Relaxed structures from a DFT study of Si on C's site near the interface of SiO2 on 4H-SiC(1-100)

They can include metastable forms and reference structures, such as a clean host or a free molecule. Learned potentials proposed many of the starting structures, and made any amorphous part.

A periodic cell (C79H4O69Si113, charge +2), relaxed in HSE06:
265
Lattice="12.3112 0 0 0 10.0772 0 -0.1149 0.7693 25.09" pbc="T T T"
Si 7.609 5.177 0.181
Si 4.514 5.292 0.18
C 7.749 7.082 0.196
C 1.477 7.185 0.25
C 4.587 7.203 0.173
H 3.019 10.033 0.181
Si 1.467 5.295 0.311
Si 10.731 5.152 0.353
C 10.727 7.043 0.372
Si 6.08 2.702 1.138
Si 3.014 2.793 1.121
C 9.134 4.549 1.13
C 6.061 4.588 1.053
Si 3.039 7.769 1.136
Si 6.151 7.782 1.052
Si 9.167 2.705 1.226
Si 12.28 2.653 1.154
C 12.285 4.54 1.172
C 3.02 4.684 1.187
Si 9.197 7.765 1.198
Si 12.265 7.765 1.184
C 3.026 9.637 1.206
C 12.219 9.643 1.201
C 6.15 9.665 1.167
C 9.174 9.661 1.189
Si 1.482 0.202 2.039
Si 4.577 0.212 2.02
C 1.514 2.095 2.03
C 4.536 2.111 2.007
Si 7.646 0.2 2.089
Si 10.706 0.194 2.093
C 7.614 2.095 2.069
C 10.727 2.087 2.071
Si 6.093 5.229 2.865
Si 9.161 5.221 2.906
Si 12.265 5.208 2.938
Si 3.027 5.261 2.942
C 3.035 7.147 2.926
C 6.131 7.127 2.855
C 12.268 7.108 2.946
C 9.189 7.117 2.951
Si 1.495 2.717 3.802
Si 4.552 2.721 3.787
Si 7.63 2.717 3.818
Si 10.722 2.713 3.821
C 1.492 4.605 3.838
C 4.568 4.611 3.802
C 7.624 4.604 3.796
C 10.708 4.6 3.81
Si 7.644 7.746 3.802
Si 10.729 7.741 3.827
Si 1.494 7.757 3.816
Si 4.586 7.763 3.774
C 1.481 9.644 3.824
C 4.576 9.651 3.808
C 7.647 9.634 3.851
C 10.717 9.63 3.856
Si 3.028 0.195 4.687
Si 6.103 0.199 4.701
Si 9.183 0.192 4.723
Si 12.26 0.195 4.71
C 3.025 2.091 4.693
C 6.09 2.091 4.69
C 9.178 2.089 4.706
C 12.263 2.091 4.702
Si 1.483 5.239 5.599
Si 4.568 5.241 5.566
Si 7.635 5.239 5.565
Si 10.713 5.237 5.576
C 1.489 7.132 5.608
C 4.577 7.136 5.571
C 7.644 7.13 5.586
C 10.724 7.127 5.608
Si 3.019 2.72 6.447
Si 6.099 2.718 6.444
Si 9.18 2.718 6.461
Si 12.251 2.72 6.458
C 3.031 4.61 6.485
C 6.098 4.604 6.456
C 9.178 4.606 6.466
C 12.244 4.608 6.487
Si 3.037 7.755 6.466
Si 6.111 7.759 6.458
Si 9.182 7.755 6.471
Si 12.258 7.754 6.486
C 3.023 9.643 6.479
C 6.105 9.646 6.486
C 9.189 9.643 6.503
C 12.259 9.642 6.497
C 1.476 2.091 7.344
C 4.555 2.091 7.325
C 7.64 2.091 7.342
Si 4.56 10.273 7.345
C 10.72 2.097 7.368
Si 1.484 10.274 7.358
Si 7.649 10.275 7.359
Si 10.727 10.277 7.379
Si 6.103 5.242 8.208
Si 9.178 5.244 8.228
C 6.12 7.134 8.24
Si 3.034 5.242 8.253
Si 12.231 5.243 8.252
C 3.038 7.134 8.268
C 9.183 7.135 8.256
C 12.25 7.134 8.285
Si 1.457 2.72 9.084
Si 4.568 2.725 9.056
Si 7.643 2.723 9.091
Si 10.701 2.727 9.124
C 1.465 4.605 9.129
C 7.633 4.609 9.085
Si 1.49 7.759 9.135
Si 4.599 7.755 9.122
Si 7.652 7.76 9.136
C 4.56 9.64 9.133
C 7.659 9.646 9.147
C 4.588 4.611 9.152
C 10.693 4.617 9.183
Si 10.7 7.764 9.156
C 1.479 9.648 9.159
C 10.737 9.65 9.177
C 3.005 2.074 9.941
C 6.082 2.078 9.932
C 9.172 2.09 10.005
C 12.253 2.102 10.042
Si 3.022 10.245 10.016
Si 6.106 10.271 9.98
Si 9.198 10.283 10.039
Si -0.041 10.268 10.076
Si 7.634 5.247 10.822
Si 1.455 5.268 10.869
Si 4.66 5.26 10.935
C 1.495 7.143 10.932
C 4.657 7.142 10.918
C 7.66 7.145 10.93
Si 10.661 5.282 10.967
C 10.666 7.163 10.967
Si 6.087 2.7 11.648
Si 3.077 2.85 11.553
Si 12.169 2.829 11.732
C 3.038 4.657 11.701
Si 9.195 2.691 11.764
C 6.19 4.558 11.84
C 9.097 4.569 11.779
Si 3.105 7.677 11.764
Si 12.226 7.719 11.79
Si 6.166 7.814 11.831
C 3.051 9.579 11.815
C 6.119 9.693 11.762
C 9.214 9.711 11.847
C 12.216 4.666 11.858
Si 9.144 7.831 11.871
C -0.039 9.605 11.901
O 1.506 2.482 12.372
C 4.46 2.109 12.57
C 7.588 2.122 12.617
Si 4.581 10.272 12.645
C 10.777 2.084 12.702
Si 7.637 10.333 12.668
Si 10.758 10.271 12.821
Si 1.527 9.794 12.873
O 8.68 4.945 13.135
O 3.293 6.913 13.226
O 12.158 7.031 13.28
Si 2.979 5.344 13.412
Si 7.141 4.45 13.508
O 6.367 7.509 13.458
O 8.947 7.581 13.502
Si 0.028 5.45 13.579
H 10.698 2.535 13.701
O 7.285 2.829 13.84
Si 1.953 1.786 13.878
O 1.535 5.108 14.085
O 1.727 8.819 14.118
H 4.575 9.901 14.077
Si 4.063 2.837 14.196
O 7.587 9.738 14.182
O 3.994 4.445 14.311
Si 7.635 8.109 14.343
O 10.922 9.812 14.389
O 6.526 5.016 14.848
O 11.412 5.017 14.816
O 4.647 2.158 15.489
Si 1.761 8.598 15.715
O 7.625 7.83 15.928
Si 11.205 9.357 15.944
O 2.751 7.349 15.993
O 0.199 8.383 16.087
Si 11.468 4.632 16.4
Si 6.262 5.045 16.448
O 2.4 9.945 16.412
O 11.127 3.049 16.456
O 5.207 6.253 16.619
O 9.915 8.691 16.593
O 11.594 0.566 16.809
Si 4.415 2.751 17.001
O 0.645 4.825 17.046
O 7.732 5.144 17.017
Si 4.05 7.285 16.995
O 3.112 3.702 17.095
O 4.63 8.821 17.063
O 5.678 3.717 17.192
O 10.365 5.445 17.227
Si 8.48 8.337 17.255
Si 11.784 1.983 17.488
O 1.051 2.322 17.639
Si 3.59 9.986 17.564
O 4.24 1.373 17.819
Si 1.669 3.815 17.824
Si 8.939 5.493 18
O 7.765 9.603 18.009
O 8.677 7.087 18.299
O 3.407 6.9 18.421
O 11.147 2.144 18.94
O 3 9.477 18.971
O 8.909 4.351 19.149
O 1.87 4.227 19.36
Si 8.045 10.207 19.536
Si 3.33 8.009 19.606
O 9.62 9.797 19.62
O 7.912 1.791 19.786
O 4.811 8.019 20.209
Si 8.576 3.252 20.329
O 11.706 8.158 20.36
O 2.095 7.65 20.535
O 7.069 9.344 20.542
Si 11.321 2.162 20.556
Si 10.69 9.377 20.759
Si 1.251 4.322 20.862
O 0.233 3.083 21.041
O 0.443 5.729 20.99
O 9.934 2.796 21.081
Si 0.615 7.339 21.089
Si 6.126 8.128 21.132
O 11.556 10.72 21.06
O 6.888 6.692 21.24
O 7.794 4.201 21.421
O 2.469 4.159 21.942
O 9.688 8.987 21.952
Si 7.778 5.667 22.156
O 9.212 6.452 22.338
O 0.605 7.866 22.602
O 5.516 8.354 22.601
Si 9.367 7.904 23.074
O 2.92 8.967 23.13
Si 2.745 4.518 23.497
Si 4.453 8.945 23.64
O 7.3 5.481 23.707
Si 1.389 8.786 23.655
O 0.74 10.292 23.693
O 4.086 5.434 23.764
O 4.933 10.512 23.758
O 7.623 0.908 23.873
O 10.471 0.874 23.906
O 1.452 5.42 23.907
O 8 8.254 23.92
H 10.662 5.507 24.032
O 10.637 8.121 24.06
Si 11.962 1.036 24.57
Si 6.149 1.131 24.561
Si 9.047 1.214 24.61
O 2.853 3.272 24.57
O -0.107 2.652 24.773
O 5.941 2.737 24.754
O 9.06 2.834 24.821

A periodic cell (C79H4O69Si113, charge +1, net moment 1 μB), relaxed in HSE06:
265
Lattice="12.3112 0 0 0 10.0772 0 -0.1149 0.7693 25.09" pbc="T T T"
Si 7.612 5.174 0.189
Si 4.515 5.289 0.185
C 7.753 7.08 0.2
C 4.59 7.201 0.172
H 3.018 10.032 0.183
Si 1.467 5.295 0.319
C 1.477 7.185 0.251
Si 10.734 5.15 0.362
C 10.73 7.042 0.379
Si 6.081 2.7 1.144
Si 3.014 2.792 1.128
C 9.137 4.547 1.138
C 6.062 4.586 1.058
Si 3.041 7.768 1.139
Si 6.152 7.779 1.056
Si 9.169 2.703 1.234
Si 12.28 2.652 1.162
C 12.287 4.539 1.18
C 3.021 4.684 1.192
Si 9.2 7.763 1.204
Si 12.267 7.764 1.191
C 3.026 9.636 1.207
C 12.219 9.642 1.205
C 6.151 9.663 1.17
C 9.175 9.659 1.192
Si 1.482 0.201 2.045
Si 4.576 0.21 2.025
C 1.514 2.093 2.036
C 4.535 2.109 2.011
Si 7.648 0.198 2.094
Si 10.707 0.192 2.099
C 7.616 2.093 2.074
C 10.728 2.086 2.077
Si 6.092 5.226 2.872
Si 9.161 5.219 2.915
Si 12.265 5.207 2.947
Si 3.026 5.259 2.949
C 3.035 7.146 2.927
C 6.131 7.125 2.856
C 9.189 7.115 2.954
C 12.268 7.107 2.951
Si 1.494 2.714 3.812
Si 4.55 2.719 3.795
Si 7.631 2.715 3.826
Si 10.723 2.711 3.831
C 1.492 4.604 3.844
C 4.566 4.609 3.806
C 7.623 4.602 3.801
C 10.708 4.598 3.816
Si 7.644 7.744 3.807
Si 10.729 7.739 3.834
Si 1.494 7.755 3.823
Si 4.585 7.761 3.78
C 1.48 9.643 3.826
C 4.575 9.649 3.808
C 7.648 9.632 3.851
C 10.716 9.628 3.858
Si 3.027 0.193 4.694
Si 6.103 0.196 4.703
Si 9.182 0.19 4.728
Si 12.26 0.193 4.717
C 3.022 2.089 4.701
C 6.089 2.089 4.69
C 9.179 2.087 4.713
C 12.263 2.09 4.71
Si 1.481 5.237 5.609
Si 4.564 5.238 5.574
Si 7.633 5.236 5.573
Si 10.712 5.234 5.586
C 1.487 7.13 5.609
C 4.573 7.133 5.571
C 7.642 7.127 5.586
C 10.722 7.124 5.61
Si 6.097 2.714 6.448
Si 3.014 2.717 6.462
Si 9.18 2.715 6.475
Si 12.252 2.717 6.474
C 3.027 4.606 6.491
C 6.094 4.601 6.458
C 9.176 4.604 6.471
C 12.243 4.606 6.492
Si 3.034 7.752 6.473
Si 6.108 7.756 6.461
Si 9.179 7.753 6.477
Si 12.255 7.752 6.493
C 3.02 9.641 6.479
C 6.104 9.643 6.48
C 9.187 9.641 6.502
C 12.256 9.64 6.497
C 4.556 2.087 7.324
C 7.635 2.089 7.342
Si 4.561 10.269 7.346
C 1.471 2.09 7.362
C 10.722 2.096 7.382
Si 1.48 10.273 7.367
Si 7.644 10.272 7.362
Si 10.725 10.275 7.384
Si 6.096 5.238 8.214
Si 9.174 5.241 8.238
C 6.116 7.128 8.234
Si 3.026 5.237 8.267
Si 12.229 5.239 8.264
C 3.034 7.13 8.267
C 9.178 7.132 8.255
C 12.244 7.131 8.284
Si 1.455 2.715 9.12
Si 4.569 2.719 9.063
Si 7.631 2.719 9.097
C 1.458 4.6 9.14
C 7.625 4.606 9.085
Si 4.597 7.747 9.125
Si 1.484 7.756 9.141
Si 7.645 7.758 9.138
C 4.564 9.632 9.119
C 7.651 9.643 9.142
Si 10.706 2.725 9.15
C 4.582 4.604 9.155
C 10.69 4.614 9.19
Si 10.694 7.763 9.16
C 1.473 9.646 9.155
C 10.73 9.652 9.17
C 3.016 2.062 9.935
C 6.077 2.077 9.944
C 9.161 2.087 9.998
Si 3.027 10.235 10.009
Si 6.099 10.27 9.985
Si 9.189 10.28 10.036
C 12.255 2.107 10.098
Si 12.261 10.268 10.084
Si 7.616 5.248 10.825
Si 4.647 5.247 10.947
Si 1.448 5.257 10.889
C 1.488 7.135 10.924
C 4.656 7.125 10.91
C 7.648 7.144 10.925
Si 10.649 5.287 10.973
C 10.653 7.159 10.961
Si 3.116 2.804 11.582
Si 6.056 2.692 11.678
C 3.02 4.641 11.716
Si 3.102 7.688 11.746
Si 9.146 2.692 11.753
Si 12.11 2.858 11.83
C 6.184 4.557 11.843
C 9.081 4.57 11.77
Si 12.219 7.729 11.777
Si 6.154 7.814 11.83
C 3.064 9.558 11.775
C 6.106 9.69 11.759
C 9.194 9.703 11.833
C 12.197 4.704 11.884
Si 9.134 7.829 11.862
C 12.247 9.583 11.866
C 4.505 2.12 12.615
C 7.569 2.12 12.618
C 10.658 2.078 12.706
Si 4.564 10.288 12.652
Si 7.621 10.333 12.661
Si 1.534 9.906 12.78
Si 10.74 10.268 12.799
O 8.672 4.955 13.124
Si 1.52 2.03 13.158
O 3.28 6.951 13.213
O 12.166 7.09 13.287
Si 2.993 5.372 13.425
Si 7.136 4.451 13.512
O 6.37 7.508 13.457
O 8.949 7.58 13.493
Si 0.039 5.509 13.598
H 10.593 2.493 13.72
O 7.309 2.835 13.844
O 1.544 5.208 14.098
H 4.578 9.862 14.066
Si 3.972 2.86 14.233
O 1.764 9.118 14.156
O 7.588 9.738 14.176
O 4.049 4.494 14.281
Si 7.64 8.111 14.335
O 2.356 2.538 14.444
O 10.9 9.816 14.369
O 11.419 5.077 14.836
O 6.568 5.043 14.86
O 4.686 2.229 15.496
Si 1.79 8.725 15.713
O 2.799 7.464 15.908
O 7.655 7.842 15.924
Si 11.226 9.383 15.917
O 0.228 8.422 16.051
Si 11.488 4.667 16.409
Si 6.263 5.092 16.45
O 11.142 3.087 16.466
O 5.215 6.313 16.604
O 9.948 8.714 16.599
O 2.384 9.977 16.578
O 11.61 0.601 16.775
Si 4.058 7.361 16.949
Si 4.436 2.796 17
O 7.729 5.197 17.039
O 3.136 3.747 17.13
O 0.659 4.863 17.064
O 4.663 8.883 17.09
O 5.686 3.781 17.221
O 10.377 5.467 17.246
Si 8.51 8.356 17.246
Si 11.803 2.006 17.476
Si 3.632 10.041 17.634
O 1.052 2.362 17.7
Si 1.687 3.849 17.83
O 4.284 1.431 17.851
Si 8.949 5.521 18.007
O 7.782 9.621 17.997
O 8.703 7.119 18.31
O 3.36 6.975 18.354
O 11.127 2.119 18.924
O 3.128 9.539 19.085
O 8.91 4.371 19.156
O 1.888 4.278 19.369
Si 8.042 10.211 19.526
Si 3.353 8.012 19.601
O 9.614 9.799 19.634
O 7.914 1.796 19.789
O 4.83 7.892 20.209
Si 8.585 3.258 20.322
O 11.712 8.164 20.36
Si 11.324 2.16 20.532
O 2.102 7.65 20.517
O 7.053 9.339 20.521
Si 10.693 9.38 20.76
Si 1.253 4.332 20.856
O 0.238 3.086 21.011
O 0.441 5.736 21.01
O 11.557 0.646 21.061
O 9.944 2.8 21.073
Si 0.625 7.345 21.081
Si 6.135 8.108 21.122
O 6.929 6.695 21.261
O 7.809 4.194 21.434
O 2.461 4.155 21.951
O 9.697 8.978 21.957
Si 7.802 5.657 22.17
O 9.238 6.438 22.363
O 0.615 7.876 22.595
O 5.516 8.363 22.587
Si 9.379 7.899 23.081
O 2.924 8.97 23.134
Si 2.741 4.516 23.502
Si 4.459 8.944 23.637
O 7.311 5.472 23.717
Si 1.392 8.789 23.657
O 0.744 10.295 23.699
O 4.084 5.431 23.769
O 4.938 10.512 23.761
O 7.626 0.907 23.877
O 10.473 0.874 23.91
O 1.45 5.42 23.914
O 8.008 8.248 23.924
H 10.669 5.502 24.043
O 10.647 8.123 24.068
Si 11.964 1.036 24.575
Si 6.152 1.129 24.567
Si 9.05 1.213 24.615
O 2.851 3.271 24.576
O -0.108 2.652 24.779
O 5.942 2.736 24.759
O 9.062 2.832 24.827

A periodic cell (C79H4O69Si113), relaxed in HSE06:
265
Lattice="12.3112 0 0 0 10.0772 0 -0.1149 0.7693 25.09" pbc="T T T"
Si 7.614 5.172 0.192
Si 4.516 5.287 0.188
C 7.755 7.078 0.202
C 4.592 7.199 0.172
H 3.019 10.031 0.185
Si 1.468 5.293 0.323
C 1.479 7.183 0.252
Si 10.735 5.149 0.366
C 10.732 7.04 0.381
Si 6.082 2.698 1.148
Si 3.014 2.789 1.131
C 9.138 4.545 1.138
C 6.063 4.584 1.058
Si 3.042 7.766 1.143
Si 6.154 7.777 1.061
Si 12.282 2.649 1.167
Si 9.171 2.7 1.237
C 12.288 4.537 1.181
C 3.022 4.682 1.193
Si 9.202 7.761 1.208
Si 12.269 7.762 1.196
C 3.028 9.634 1.208
C 12.221 9.64 1.206
C 6.153 9.66 1.172
C 9.177 9.657 1.193
Si 4.577 0.208 2.03
C 1.515 2.091 2.037
C 4.536 2.107 2.011
Si 1.484 0.198 2.051
Si 7.65 0.195 2.098
Si 10.709 0.19 2.105
C 7.619 2.091 2.073
C 10.73 2.084 2.079
Si 6.093 5.223 2.877
Si 9.163 5.217 2.92
C 3.036 7.143 2.927
C 6.133 7.122 2.857
Si 12.267 5.204 2.953
Si 3.027 5.256 2.954
C 9.191 7.112 2.955
C 12.27 7.104 2.951
Si 1.495 2.712 3.819
Si 4.55 2.715 3.8
Si 7.633 2.712 3.83
Si 10.726 2.708 3.838
C 1.493 4.601 3.845
C 4.567 4.606 3.806
C 7.625 4.599 3.8
C 10.71 4.596 3.817
Si 7.646 7.741 3.812
Si 10.731 7.737 3.84
Si 1.495 7.752 3.83
Si 4.585 7.758 3.785
C 1.481 9.64 3.827
C 4.576 9.646 3.809
C 7.65 9.629 3.85
C 10.719 9.626 3.859
Si 3.027 0.19 4.701
Si 6.104 0.193 4.707
Si 9.184 0.188 4.734
Si 12.262 0.19 4.725
C 3.023 2.086 4.703
C 6.092 2.086 4.686
C 9.182 2.084 4.713
C 12.265 2.087 4.713
Si 1.482 5.232 5.616
Si 4.563 5.234 5.58
Si 7.635 5.232 5.579
Si 10.714 5.231 5.593
C 1.488 7.126 5.61
C 4.573 7.13 5.571
C 7.644 7.124 5.585
C 10.724 7.121 5.61
Si 6.097 2.71 6.449
Si 3.014 2.711 6.474
Si 9.184 2.712 6.484
Si 12.255 2.713 6.486
C 3.026 4.602 6.492
C 6.096 4.598 6.454
C 9.178 4.601 6.471
C 12.244 4.603 6.494
Si 3.034 7.748 6.481
Si 12.256 7.749 6.502
Si 6.109 7.752 6.466
Si 9.181 7.75 6.483
C 3.02 9.637 6.479
C 6.106 9.639 6.476
C 9.189 9.638 6.501
C 12.257 9.637 6.498
C 4.562 2.083 7.317
C 7.636 2.086 7.337
Si 4.563 10.267 7.349
C 1.47 2.087 7.372
C 10.725 2.095 7.388
Si 1.481 10.27 7.377
Si 7.645 10.27 7.364
Si 10.727 10.274 7.392
Si 6.093 5.232 8.217
Si 9.176 5.236 8.245
C 6.117 7.124 8.231
Si 3.024 5.229 8.277
Si 12.231 5.232 8.276
C 3.033 7.125 8.268
C 9.179 7.129 8.255
C 12.245 7.126 8.285
Si 4.564 2.71 9.067
Si 7.629 2.715 9.098
C 1.457 4.593 9.145
C 4.583 4.599 9.148
C 7.625 4.603 9.078
Si 4.598 7.743 9.129
Si 7.645 7.756 9.138
C 4.566 9.626 9.112
C 7.652 9.639 9.135
Si 1.458 2.704 9.15
Si 10.716 2.719 9.173
C 10.69 4.611 9.191
Si 1.484 7.751 9.151
Si 10.696 7.762 9.167
C 1.472 9.64 9.156
C 10.731 9.649 9.169
C 3.034 2.057 9.921
C 6.08 2.074 9.937
C 9.156 2.085 9.992
Si 3.032 10.236 10.009
Si 6.098 10.269 9.982
Si 9.188 10.28 10.035
C 12.252 2.107 10.129
Si 12.262 10.273 10.094
Si 7.61 5.245 10.823
Si 1.448 5.239 10.906
Si 4.636 5.236 10.949
C 1.487 7.127 10.927
C 4.657 7.117 10.905
C 7.648 7.141 10.92
Si 10.651 5.282 10.982
C 10.653 7.158 10.962
Si 3.077 2.749 11.618
Si 6.046 2.685 11.683
C 3.031 4.631 11.705
Si 3.104 7.684 11.747
C 6.107 9.683 11.749
Si 9.122 2.688 11.754
C 6.181 4.557 11.833
C 9.073 4.57 11.76
Si 12.222 7.735 11.782
Si 6.151 7.812 11.82
C 3.069 9.546 11.767
C 9.19 9.697 11.825
Si 12.089 2.835 11.924
C 12.182 4.702 11.89
Si 9.135 7.829 11.854
C 12.245 9.586 11.866
C 4.539 2.116 12.608
C 7.554 2.118 12.597
Si 4.565 10.293 12.642
Si 7.616 10.338 12.647
C 10.584 2.082 12.7
Si 1.546 9.956 12.759
Si 10.732 10.285 12.788
Si 1.527 2.076 13.11
O 8.663 4.956 13.117
O 3.282 6.94 13.212
O 12.171 7.096 13.293
Si 2.998 5.354 13.409
Si 7.128 4.444 13.497
O 6.371 7.508 13.451
O 8.951 7.58 13.488
Si 0.045 5.51 13.59
H 10.526 2.475 13.723
O 7.304 2.833 13.835
H 4.585 9.845 14.05
O 1.548 5.205 14.096
O 1.764 9.155 14.143
Si 3.97 2.839 14.215
O 7.587 9.741 14.166
O 4.052 4.482 14.277
Si 7.641 8.116 14.32
O 10.885 9.823 14.364
O 2.372 2.512 14.453
O 11.423 5.097 14.841
O 6.572 5.046 14.852
O 4.699 2.235 15.494
Si 1.793 8.754 15.689
O 2.8 7.49 15.897
O 7.659 7.851 15.914
Si 11.226 9.395 15.901
O 0.234 8.445 16.045
Si 11.489 4.68 16.404
Si 6.259 5.099 16.433
O 11.136 3.102 16.472
O 5.216 6.329 16.594
O 9.957 8.717 16.603
O 2.385 9.992 16.58
O 11.596 0.61 16.775
Si 4.059 7.378 16.931
Si 4.436 2.806 16.984
O 7.723 5.205 17.036
O 3.135 3.756 17.134
O 0.655 4.872 17.075
O 4.668 8.897 17.089
O 5.68 3.798 17.222
Si 8.514 8.361 17.232
O 10.377 5.475 17.251
Si 11.799 2.014 17.469
Si 3.635 10.057 17.626
O 1.047 2.368 17.707
Si 1.687 3.853 17.825
O 4.286 1.447 17.853
Si 8.944 5.53 17.998
O 7.787 9.626 17.992
O 3.362 6.988 18.341
O 8.699 7.128 18.306
O 11.125 2.123 18.923
O 3.138 9.553 19.083
O 8.903 4.38 19.154
O 1.89 4.279 19.369
Si 8.041 10.214 19.519
Si 3.355 8.023 19.586
O 9.613 9.805 19.64
O 7.912 1.8 19.786
O 4.828 7.893 20.209
Si 8.583 3.264 20.314
O 11.713 8.172 20.363
Si 11.321 2.167 20.527
O 2.103 7.661 20.505
O 7.051 9.343 20.517
Si 10.693 9.387 20.762
Si 1.254 4.336 20.853
O 0.233 3.094 21.013
O 0.446 5.743 21.009
O 11.554 0.654 21.064
O 9.941 2.808 21.068
Si 0.631 7.353 21.076
Si 6.133 8.111 21.118
O 6.927 6.698 21.262
O 7.806 4.197 21.433
O 2.458 4.156 21.952
O 9.7 8.979 21.96
Si 7.801 5.659 22.168
O 9.238 6.439 22.358
O 0.623 7.878 22.592
O 5.517 8.366 22.585
Si 9.381 7.898 23.082
O 2.927 8.973 23.137
Si 2.739 4.516 23.504
Si 4.463 8.943 23.64
O 7.314 5.474 23.717
Si 1.395 8.788 23.66
O 0.745 10.294 23.7
O 4.083 5.43 23.77
O 4.941 10.511 23.762
O 7.628 0.906 23.88
O 10.475 0.872 23.912
O 1.449 5.421 23.916
O 8.01 8.245 23.924
H 10.671 5.506 24.044
O 10.65 8.117 24.068
Si 11.966 1.034 24.579
Si 6.154 1.127 24.572
Si 9.052 1.211 24.62
O 2.85 3.271 24.576
O -0.107 2.651 24.78
O 5.944 2.734 24.761
O 9.066 2.831 24.827
